Relaxed surfaces of BiPBeO5 (P31)

Miller indices refer to the conventional cell with roughly a = 6.9 Å, c = 6.8 Å. A slab's termination, or an adsorbate's site, needn't be the most stable one. Unless it was free, the lattice is the bulk crystal's, which may come from another functional.

A (10-10) slab (6 Be, 6 Bi, 30 O and 6 P atoms), relaxed in r2SCAN with the first 18 atoms held:
48
Lattice="6.8492 0 0 0 6.8692 0 0 0 27.5355" pbc="T T F"
O 1.453 6.77 11.287
O 0.006 4.639 11.397
O 5.012 2.191 11.953
O 3.433 0.44 12.75
Bi 4.828 4.528 12.777
P 4.748 1.156 13.114
O 5.831 0.06 13.151
O 1.012 2.349 13.162
O 2.661 4.28 13.571
P 1.522 3.446 14.117
Bi 1.189 6.818 14.217
O 4.652 1.99 14.374
O 0.384 4.48 14.47
O 1.864 2.73 15.439
O 4.977 5.02 15.453
O 2.961 6.57 15.697
O 0.285 0.67 15.967
Be 6.415 4.396 15.958
O 4.586 2.327 7.318
O 6.05 4.468 7.743
P 5.004 3.466 8.192
Bi 4.817 6.539 8.307
O 3.807 4.496 8.581
O 1.558 4.985 9.537
O 5.354 2.831 9.6
O 6.43 6.602 9.767
O 3.813 0.565 9.991
Be 2.982 4.353 9.966
Be 4.159 2.052 10.385
O 2.767 2.867 10.499
P 0.63 5.731 10.462
Bi 0.752 2.392 10.847
O 3.718 5.186 11.156
Be 3.161 6.662 11.219
P 4.023 5.759 16.407
Be 0.749 2.101 16.492
O 6.222 2.948 16.538
Bi 4.295 2.113 16.559
O 0.295 5.252 17.135
O 4.89 6.813 17.158
Be 6.58 6.743 17.256
O 3.441 4.674 17.352
O 1.709 2.186 17.8
O 6.798 0.631 18.624
Bi 1.643 4.782 18.665
O 2.299 6.841 18.911
P 1.328 1.218 19.018
O 1.412 2.009 20.26

A (11-20) slab (9 Be, 9 Bi, 45 O and 9 P atoms), relaxed in r2SCAN with the first 26 atoms held:
72
Lattice="6.8692 0 0 0 11.8632 0 0 0 24.5955" pbc="T T F"
O 1.99 8.91 10.516
O 0.67 5.964 10.655
Be 2.106 5.366 10.845
O 4.28 11.036 10.816
Be 4.396 6.591 11.007
O 2.349 0.805 11.286
O 5.02 8.089 11.288
O 5.249 5.374 11.565
O 2.959 6.457 11.621
O 2.191 3.877 11.664
P 3.446 11.749 11.859
Be 6.685 5.838 11.988
Bi 6.818 0.124 12.112
O 0.06 2.569 12.292
Bi 4.528 3.624 12.469
O 6.57 9.713 12.508
P 5.736 8.453 12.604
O 4.48 0.695 12.734
Bi 2.238 8.115 12.684
P 1.156 3.525 12.802
O 2.73 10.792 12.833
O 6.77 7.291 12.867
O 0.44 4.846 13.144
O 4.639 8.49 13.686
O 1.99 2.978 13.941
O 0.67 0.032 14.079
O 0.54 11.671 7.269
O 4.277 5.124 7.413
Be 1.895 11.502 7.676
Be 4.334 0.757 7.878
O 5.099 2.097 7.896
O 2.23 6.61 8.018
O 2.828 0.82 8.059
O 5.025 11.304 8.2
O 2.268 10.027 8.381
P 3.462 5.77 8.461
Be 6.57 11.64 8.474
Bi 0.116 6.128 8.626
O 0.203 8.405 8.731
O 6.817 3.648 9.027
P 5.828 2.484 9.176
Bi 4.38 9.572 9.184
Bi 2.119 2.316 9.435
O 4.41 6.685 9.35
P 1.142 9.438 9.36
O 6.792 1.276 9.538
O 2.804 4.766 9.495
O 0.23 10.612 9.758
O 4.745 2.641 10.276
O 4.607 5.214 14.246
Be 2.117 11.347 14.293
Be 4.426 0.677 14.459
O 5.116 2.182 14.612
O 2.511 6.705 14.576
O 2.969 0.632 15.025
O 2.295 9.821 14.99
O 5.206 11.296 15.104
P 3.538 5.817 15.272
Bi 6.534 5.919 15.303
Be 6.714 11.75 15.5
O 0.207 8.421 15.746
Bi 4.445 9.433 15.805
P 5.688 2.47 16.033
O 2.833 4.715 16.03
Bi 2.355 2.355 16.092
O 6.44 3.826 16.077
O 4.557 6.657 16.131
P 1.288 9.427 16.225
O 6.755 1.383 16.293
O 0.565 10.744 16.525
O 4.485 2.408 16.973
O 2.281 8.939 17.242
